Relaxed crystal structures

Li2NbF6 (P-31m), relaxed in r2SCAN:
{"group": "P-31m", "cell": {"a": 4.914, "c": 4.628}, "sites": [["Nb", "1a", 0, 0, 0], ["Li", "2d", "1/3", "2/3", 0.5], ["F", "6k", 0.3251, 0, 0.2571]]}

RbNbF3 (Pm-3m), relaxed in r2SCAN:
{"group": "Pm-3m", "cell": {"a": 4.391}, "sites": [["Rb", "1b", 0.5, 0.5, 0.5], ["Nb", "1a", 0, 0, 0], ["F", "3d", 0.5, 0, 0]]}

NbF2 (P42/mnm), relaxed in r2SCAN:
{"group": "P4_2/mnm", "cell": {"a": 4.955, "c": 3.641}, "sites": [["Nb", "2a", 0, 0, 0], ["F", "4f", 0.3162, 0.3162, 0]]}

Na2NbF6 (P42/mnm), relaxed in r2SCAN:
{"group": "P4_2/mnm", "cell": {"a": 4.996, "c": 10.28}, "sites": [["Nb", "2a", 0, 0, 0], ["Na", "4e", 0, 0, 0.3325], ["F", "4f", 0.275, 0.275, 0], ["F", "8j", 0.3141, 0.3141, 0.3518]]}

Na2LiNbF6 (P21/c), relaxed in r2SCAN:
{"group": "P2_1/n", "cell": {"a": 5.44, "b": 5.559, "c": 7.998, "beta": 94.36}, "sites": [["Nb", "2a", 0, 0, 0], ["Li", "2d", 0, 0, 0.5], ["Na", "4e", 0.5311, 0.9424, 0.2397], ["F", "4e", 0.1235, 0.0539, 0.2469], ["F", "4e", 0.6937, 0.213, 0.0668], ["F", "4e", 0.2064, 0.2894, 0.9324]]}

K2LiNbF6 (I4/mmm), relaxed in r2SCAN:
{"group": "I4/mmm", "cell": {"a": 5.751, "c": 8.368}, "sites": [["Nb", "2a", 0, 0, 0], ["Li", "2b", 0, 0, 0.5], ["K", "4d", 0, 0.5, 0.25], ["F", "4e", 0, 0, 0.2556], ["F", "8h", 0.2519, 0.2519, 0]]}

NbVF6 (P-1), relaxed in r2SCAN:
{"group": "P-1", "cell": {"a": 5.245, "b": 5.3, "c": 5.528, "alpha": 64.34, "beta": 62.73, "gamma": 61.67}, "sites": [["Nb", "1a", 0, 0, 0], ["V", "1h", 0.5, 0.5, 0.5], ["F", "2i", 0.1552, 0.3379, 0.7719], ["F", "2i", 0.224, 0.8391, 0.2747], ["F", "2i", 0.3726, 0.7521, 0.753]]}

LiNbVF6 (P42nm), relaxed in r2SCAN:
{"group": "P4_2nm", "cell": {"a": 4.932, "c": 8.58}, "sites": [["Li", "2a", 0, 0, 0], ["V", "2a", 0, 0, 0.3494], ["Nb", "2a", 0, 0, 0.6516], ["F", "4c", 0.2696, 0.2696, -0.0028], ["F", "4c", 0.293, 0.293, 0.3283], ["F", "4c", 0.2976, 0.2976, 0.6694]]}

LiNbVF6 (P42nm), relaxed in r2SCAN:
{"group": "P4_2nm", "cell": {"a": 4.773, "c": 9.658}, "sites": [["Li", "2a", 0, 0, 0], ["V", "2a", 0, 0, 0.3355], ["Nb", "2a", 0, 0, 0.6698], ["F", "4c", 0.302, 0.302, 0], ["F", "4c", 0.3032, 0.3032, 0.3394], ["F", "4c", 0.3062, 0.3062, 0.6696]]}

NbF3 (Ibam), relaxed in r2SCAN:
{"group": "Ibam", "cell": {"a": 5.651, "b": 5.996, "c": 8.203}, "sites": [["Nb", "4c", 0, 0, 0], ["F", "4a", 0, 0, 0.25], ["F", "8j", 0.2118, 0.2927, 0]]}

MgNbF6 (P-1), relaxed in r2SCAN:
{"group": "P-1", "cell": {"a": 5.19, "b": 5.251, "c": 5.413, "alpha": 63.51, "beta": 64.18, "gamma": 62.47}, "sites": [["Mg", "1a", 0, 0, 0], ["Nb", "1h", 0.5, 0.5, 0.5], ["F", "2i", 0.1644, 0.337, 0.7499], ["F", "2i", 0.2519, 0.8554, 0.254], ["F", "2i", 0.3334, 0.7452, 0.7612]]}
